Relaxed surfaces of RuNi2ZnGa2 (Cmmm)

Miller indices refer to the conventional cell with roughly a = 4.0 Å, b = 11.9 Å, c = 3.1 Å. A slab's termination, or an adsorbate's site, needn't be the most stable one. Unless it was free, the lattice is the bulk crystal's, which may come from another functional.

A (131) slab (8 Ga, 8 Ni, 4 Ru and 4 Zn atoms), relaxed in RPBE:
24
Lattice="5.1933 0 0 0.3879 7.1502 0 0 0 20.9498" pbc="T T F"
Ga 4.231 1.008 7.058
Zn 0.958 5.821 7.093
Ga 2.587 3.445 7.171
Ni 1.608 1.105 7.413
Ni 5.151 3.31 7.374
Ru 3.574 5.852 7.404
Ni 3.23 2.005 9.346
Ga 0.6 2.088 9.437
Ru 1.547 4.486 9.373
Ga 2.578 6.844 9.442
Ni 5.197 6.92 9.429
Zn 4.145 4.452 9.468
Ni 1.21 0.694 11.52
Ga 3.829 0.77 11.508
Zn 2.262 3.163 11.482
Ga 0.614 5.526 11.513
Ru 4.86 3.128 11.577
Ni 3.177 5.609 11.604
Ru 2.833 1.763 13.546
Ni 4.799 6.51 13.536
Ni 1.256 4.304 13.576
Ga 3.82 4.17 13.778
Zn 0.256 1.793 13.857
Ga 2.176 6.606 13.891

A (131) slab with H added as an adsorbate (8 Ga, 1 H, 8 Ni, 4 Ru and 4 Zn atoms), relaxed in RPBE with the first 12 atoms held:
25
Lattice="5.1933 0 0 0.3879 7.1502 0 0 0 20.9498" pbc="T T F"
Ga 4.231 1.008 5.808
Zn 0.958 5.821 5.843
Ga 2.587 3.445 5.921
Ni 5.151 3.31 6.124
Ni 1.608 1.105 6.163
Ru 3.574 5.852 6.154
Ni 3.23 2.005 8.096
Ru 1.547 4.486 8.123
Ga 0.6 2.088 8.187
Zn 4.145 4.452 8.218
Ga 2.578 6.844 8.192
Ni 5.197 6.92 8.179
Zn 2.292 3.166 10.234
Ni 1.205 0.697 10.268
Ga 3.827 0.771 10.251
Ru 4.884 3.125 10.324
Ga 0.593 5.535 10.263
Ni 3.162 5.61 10.364
Ru 2.858 1.71 12.322
Ni 1.255 4.312 12.31
Ni 4.75 6.498 12.327
Ga 3.797 4.147 12.54
Zn 0.308 1.856 12.61
Ga 2.115 6.6 12.643
H 3.985 0.796 13.316

A (131) slab with H added as an adsorbate (8 Ga, 1 H, 8 Ni, 4 Ru and 4 Zn atoms), relaxed in RPBE with the first 12 atoms held:
25
Lattice="5.1933 0 0 0.3879 7.1502 0 0 0 20.9498" pbc="T T F"
Ga 4.231 1.008 5.808
Zn 0.958 5.821 5.843
Ga 2.587 3.445 5.921
Ni 5.151 3.31 6.124
Ni 1.608 1.105 6.163
Ru 3.574 5.852 6.154
Ni 3.23 2.005 8.096
Ru 1.547 4.486 8.123
Ga 0.6 2.088 8.187
Zn 4.145 4.452 8.218
Ga 2.578 6.844 8.192
Ni 5.197 6.92 8.179
Ni 1.242 0.719 10.242
Zn 2.271 3.187 10.224
Ga 3.872 0.762 10.263
Ru 4.865 3.128 10.342
Ga 0.622 5.536 10.255
Ni 3.186 5.624 10.369
Ru 2.861 1.779 12.325
Ni 1.285 4.345 12.312
Ni 4.826 6.488 12.284
Ga 3.831 4.156 12.571
Ga 2.199 6.648 12.643
Zn 0.279 1.822 12.669
H 2.99 1.572 13.937

A (131) slab with CH3 added as an adsorbate (1 C, 8 Ga, 3 H, 8 Ni, 4 Ru and 4 Zn atoms), relaxed in RPBE with the first 12 atoms held:
28
Lattice="5.1933 0 0 0.3879 7.1502 0 0 0 20.9498" pbc="T T F"
Ga 4.231 1.008 5.808
Zn 0.958 5.821 5.843
Ga 2.587 3.445 5.921
Ni 5.151 3.31 6.124
Ni 1.608 1.105 6.163
Ru 3.574 5.852 6.154
Ni 3.23 2.005 8.096
Ru 1.547 4.486 8.123
Ga 0.6 2.088 8.187
Zn 4.145 4.452 8.218
Ga 2.578 6.844 8.192
Ni 5.197 6.92 8.179
Ni 1.242 0.722 10.245
Ga 0.626 5.539 10.239
Ga 3.843 0.78 10.295
Ru 4.853 3.136 10.323
Zn 2.267 3.161 10.253
Ni 3.194 5.621 10.348
Ni 1.318 4.362 12.294
Ni 4.88 6.52 12.263
Ru 2.942 1.816 12.435
Ga 3.882 4.224 12.528
Zn 0.37 1.846 12.564
Ga 2.239 6.658 12.582
C 3.115 1.674 14.632
H 3.271 0.651 14.995
H 3.947 2.291 14.997
H 2.187 2.066 15.068

A (131) slab with CH3 added as an adsorbate (1 C, 8 Ga, 3 H, 8 Ni, 4 Ru and 4 Zn atoms), relaxed in RPBE with the first 12 atoms held:
28
Lattice="5.1933 0 0 0.3879 7.1502 0 0 0 20.9498" pbc="T T F"
Ga 4.231 1.008 5.808
Zn 0.958 5.821 5.843
Ga 2.587 3.445 5.921
Ni 5.151 3.31 6.124
Ni 1.608 1.105 6.163
Ru 3.574 5.852 6.154
Ni 3.23 2.005 8.096
Ru 1.547 4.486 8.123
Ga 0.6 2.088 8.187
Zn 4.145 4.452 8.218
Ga 2.578 6.844 8.192
Ni 5.197 6.92 8.179
Ni 1.243 0.715 10.237
Ga 3.84 0.76 10.287
Zn 2.268 3.147 10.267
Ru 4.852 3.132 10.303
Ga 0.576 5.544 10.267
Ni 3.18 5.598 10.351
Ni 1.264 4.346 12.304
Ru 2.951 1.713 12.415
Zn 0.416 1.916 12.495
Ga 3.827 4.172 12.524
Ga 2.091 6.615 12.481
Ni 4.727 6.571 12.457
C 3.98 0.542 14.18
H 3.213 1.397 14.336
H 4.89 0.879 14.694
H 3.93 6.878 14.774
